Relaxed structures from a DFT study of Al(N(CH3)2) adsorbed on Al-terminated RuAl(100)

They can include metastable forms and reference structures, such as a clean host or a free molecule. Learned potentials proposed many of the starting structures, and made any amorphous part.

A slab (Al49C2H6NRu36), relaxed in rev-vdW-DF2 with the first 48 atoms held:
94
Lattice="10.7907 0 0 -4.1503 9.9606 0 0 0 27.5" pbc="T T F"
Al 0 0 6
Al 4.15 0.83 6
Al 8.3 1.66 6
Al 1.66 2.49 6
Al 5.81 3.32 6
Al -0.83 4.15 6
Al 3.32 4.98 6
Al 7.471 5.81 6
Al 0.83 6.64 6
Al 4.98 7.471 6
Al -1.66 8.3 6
Al 2.49 9.131 6
Ru 2.075 0.415 7.496
Ru 6.225 1.245 7.496
Ru -0.415 2.075 7.496
Ru 3.735 2.905 7.496
Ru 7.886 3.735 7.496
Ru 1.245 4.565 7.496
Ru 5.395 5.395 7.496
Ru -1.245 6.225 7.496
Ru 2.905 7.056 7.496
Ru 7.055 7.886 7.496
Ru 0.415 8.716 7.496
Ru 4.565 9.546 7.496
Al 0 0 8.993
Al 4.15 0.83 8.993
Al 8.3 1.66 8.993
Al 1.66 2.49 8.993
Al 5.81 3.32 8.993
Al -0.83 4.15 8.993
Al 3.32 4.98 8.993
Al 7.471 5.81 8.993
Al 0.83 6.64 8.993
Al 4.98 7.471 8.993
Al -1.66 8.3 8.993
Al 2.49 9.131 8.993
Ru 2.075 0.415 10.489
Ru 6.225 1.245 10.489
Ru -0.415 2.075 10.489
Ru 3.735 2.905 10.489
Ru 7.886 3.735 10.489
Ru 1.245 4.565 10.489
Ru 5.395 5.395 10.489
Ru -1.245 6.225 10.489
Ru 2.905 7.056 10.489
Ru 7.055 7.886 10.489
Ru 0.415 8.716 10.489
Ru 4.565 9.546 10.489
Al -0.001 0.016 11.967
Al 4.146 0.837 11.962
Al 8.303 1.67 11.974
Al 1.657 2.491 11.977
Al 5.822 3.324 11.972
Al -0.827 4.142 11.985
Al 3.312 4.98 11.973
Al 7.474 5.808 11.98
Al 0.826 6.632 11.98
Al 4.977 7.467 11.966
Al -1.659 8.287 11.973
Al 2.492 9.129 11.964
Ru 2.08 0.397 13.542
Ru 6.223 1.243 13.523
Ru 3.742 2.906 13.528
Ru 7.904 3.756 13.549
Ru 1.227 4.572 13.547
Ru 5.401 5.402 13.529
Ru -1.242 6.193 13.516
Ru 2.895 7.056 13.534
Ru 7.061 7.893 13.497
Ru 0.406 8.715 13.491
Ru 4.562 9.541 13.524
Ru -0.416 2.087 13.557
Al 4.156 0.821 14.789
Al 8.294 1.659 14.778
Al 1.67 2.486 14.78
Al 5.826 3.328 14.782
Al 3.313 4.984 14.784
Al 4.99 7.471 14.787
Al -1.655 8.285 14.846
Al 2.472 9.125 14.785
Al 6.635 9.958 14.788
Al 7.467 5.851 14.883
Al 0.807 6.674 14.873
Al -0.818 4.112 14.988
Al -1.294 6.326 16.723
N -0.867 4.355 16.97
H 7.883 3.82 17.225
H 1.216 4.688 17.217
H 9.052 2.536 17.668
H 0.667 3.046 17.671
C 8.86 3.628 17.69
C 0.401 4.122 17.687
H 8.813 3.946 18.747
H 0.319 4.438 18.744

A slab (Al49C2H6NRu36), relaxed in rev-vdW-DF2 with the first 48 atoms held:
94
Lattice="10.7907 0 0 -4.1503 9.9606 0 0 0 27.5" pbc="T T F"
Al 0 0 6
Al 4.15 0.83 6
Al 8.3 1.66 6
Al 1.66 2.49 6
Al 5.81 3.32 6
Al -0.83 4.15 6
Al 3.32 4.98 6
Al 7.471 5.81 6
Al 0.83 6.64 6
Al 4.98 7.471 6
Al -1.66 8.3 6
Al 2.49 9.131 6
Ru 2.075 0.415 7.496
Ru 6.225 1.245 7.496
Ru -0.415 2.075 7.496
Ru 3.735 2.905 7.496
Ru 7.886 3.735 7.496
Ru 1.245 4.565 7.496
Ru 5.395 5.395 7.496
Ru -1.245 6.225 7.496
Ru 2.905 7.056 7.496
Ru 7.055 7.886 7.496
Ru 0.415 8.716 7.496
Ru 4.565 9.546 7.496
Al 0 0 8.993
Al 4.15 0.83 8.993
Al 8.3 1.66 8.993
Al 1.66 2.49 8.993
Al 5.81 3.32 8.993
Al -0.83 4.15 8.993
Al 3.32 4.98 8.993
Al 7.471 5.81 8.993
Al 0.83 6.64 8.993
Al 4.98 7.471 8.993
Al -1.66 8.3 8.993
Al 2.49 9.131 8.993
Ru 2.075 0.415 10.489
Ru 6.225 1.245 10.489
Ru -0.415 2.075 10.489
Ru 3.735 2.905 10.489
Ru 7.886 3.735 10.489
Ru 1.245 4.565 10.489
Ru 5.395 5.395 10.489
Ru -1.245 6.225 10.489
Ru 2.905 7.056 10.489
Ru 7.055 7.886 10.489
Ru 0.415 8.716 10.489
Ru 4.565 9.546 10.489
Al 4.149 0.846 11.967
Al 8.296 1.667 11.962
Al 1.663 2.5 11.973
Al 5.808 3.321 11.977
Al -0.819 4.154 11.971
Al 3.323 4.972 11.985
Al 7.462 5.81 11.973
Al 0.834 6.638 11.979
Al 4.977 7.462 11.98
Al -1.664 8.297 11.966
Al 2.491 9.117 11.972
Al -4.148 9.959 11.964
Ru 2.071 0.41 13.524
Ru 6.23 1.226 13.542
Ru -0.418 2.073 13.524
Ru 7.892 3.736 13.528
Ru 1.263 4.585 13.548
Ru 5.377 5.402 13.547
Ru -1.24 6.232 13.529
Ru 2.908 7.023 13.516
Ru 7.045 7.886 13.534
Ru 0.421 8.723 13.496
Ru 4.556 9.545 13.491
Ru 3.734 2.917 13.556
Al 4.145 0.827 14.788
Al 8.306 1.651 14.789
Al 1.653 2.488 14.777
Al 5.82 3.316 14.779
Al -0.815 4.158 14.782
Al 7.463 5.814 14.784
Al -1.65 8.301 14.787
Al 2.495 9.116 14.848
Al 6.622 9.955 14.785
Al 0.826 6.68 14.882
Al 4.957 7.503 14.872
Al 3.331 4.942 14.985
Al 2.854 7.155 16.721
N 3.278 5.182 16.967
H 1.238 4.642 17.216
H 5.363 5.511 17.215
H 2.41 3.362 17.663
H 4.809 3.868 17.662
C 2.214 4.453 17.684
C 4.547 4.945 17.683
H 2.164 4.771 18.741
H 4.465 5.255 18.74

A slab (Al49C2H6NRu36), relaxed in rev-vdW-DF2 with the first 48 atoms held:
94
Lattice="10.7907 0 0 -4.1503 9.9606 0 0 0 27.5" pbc="T T F"
Al 0 0 6
Al 4.15 0.83 6
Al 8.3 1.66 6
Al 1.66 2.49 6
Al 5.81 3.32 6
Al -0.83 4.15 6
Al 3.32 4.98 6
Al 7.471 5.81 6
Al 0.83 6.64 6
Al 4.98 7.471 6
Al -1.66 8.3 6
Al 2.49 9.131 6
Ru 2.075 0.415 7.496
Ru 6.225 1.245 7.496
Ru -0.415 2.075 7.496
Ru 3.735 2.905 7.496
Ru 7.886 3.735 7.496
Ru 1.245 4.565 7.496
Ru 5.395 5.395 7.496
Ru -1.245 6.225 7.496
Ru 2.905 7.056 7.496
Ru 7.055 7.886 7.496
Ru 0.415 8.716 7.496
Ru 4.565 9.546 7.496
Al 0 0 8.993
Al 4.15 0.83 8.993
Al 8.3 1.66 8.993
Al 1.66 2.49 8.993
Al 5.81 3.32 8.993
Al -0.83 4.15 8.993
Al 3.32 4.98 8.993
Al 7.471 5.81 8.993
Al 0.83 6.64 8.993
Al 4.98 7.471 8.993
Al -1.66 8.3 8.993
Al 2.49 9.131 8.993
Ru 2.075 0.415 10.489
Ru 6.225 1.245 10.489
Ru -0.415 2.075 10.489
Ru 3.735 2.905 10.489
Ru 7.886 3.735 10.489
Ru 1.245 4.565 10.489
Ru 5.395 5.395 10.489
Ru -1.245 6.225 10.489
Ru 2.905 7.056 10.489
Ru 7.055 7.886 10.489
Ru 0.415 8.716 10.489
Ru 4.565 9.546 10.489
Al 10.765 -0.001 11.986
Al 4.161 0.834 11.951
Al 8.31 1.633 11.987
Al 1.66 2.495 11.957
Al 5.81 3.317 11.954
Al -0.83 4.156 11.958
Al 3.321 4.98 11.959
Al 7.471 5.817 11.956
Al 0.829 6.64 11.959
Al 4.971 7.496 12.007
Al -1.673 8.294 11.952
Al 2.513 9.133 11.988
Ru 2.1 0.421 13.498
Ru 6.236 1.24 13.506
Ru -0.415 2.076 13.514
Ru 3.739 2.904 13.526
Ru 7.882 3.75 13.509
Ru 1.245 4.57 13.514
Ru 5.398 5.385 13.512
Ru -1.248 6.231 13.538
Ru 2.916 7.065 13.506
Ru 7.029 7.896 13.498
Ru 0.384 8.71 13.505
Ru 4.565 9.536 13.954
Al 0.153 0.037 14.828
Al 4.167 0.84 14.78
Al 8.282 1.783 14.818
Al 1.659 2.5 14.777
Al 5.809 3.309 14.776
Al -0.823 4.151 14.781
Al 3.312 4.982 14.778
Al 7.471 5.827 14.781
Al 0.844 6.639 14.778
Al -1.696 8.295 14.779
Al 2.333 9.098 14.83
Al 5.019 7.24 15.024
Al 4.629 9.229 16.476
H 8.19 2.056 17.319
N 8.65 0.126 18.065
C 8.36 1.528 18.277
H 9.193 2.049 18.79
H 7.446 1.673 18.888
H 4.92 8.319 19.134
C 4.701 9.381 19.321
H 5.546 9.811 19.893
H 3.803 9.437 19.967
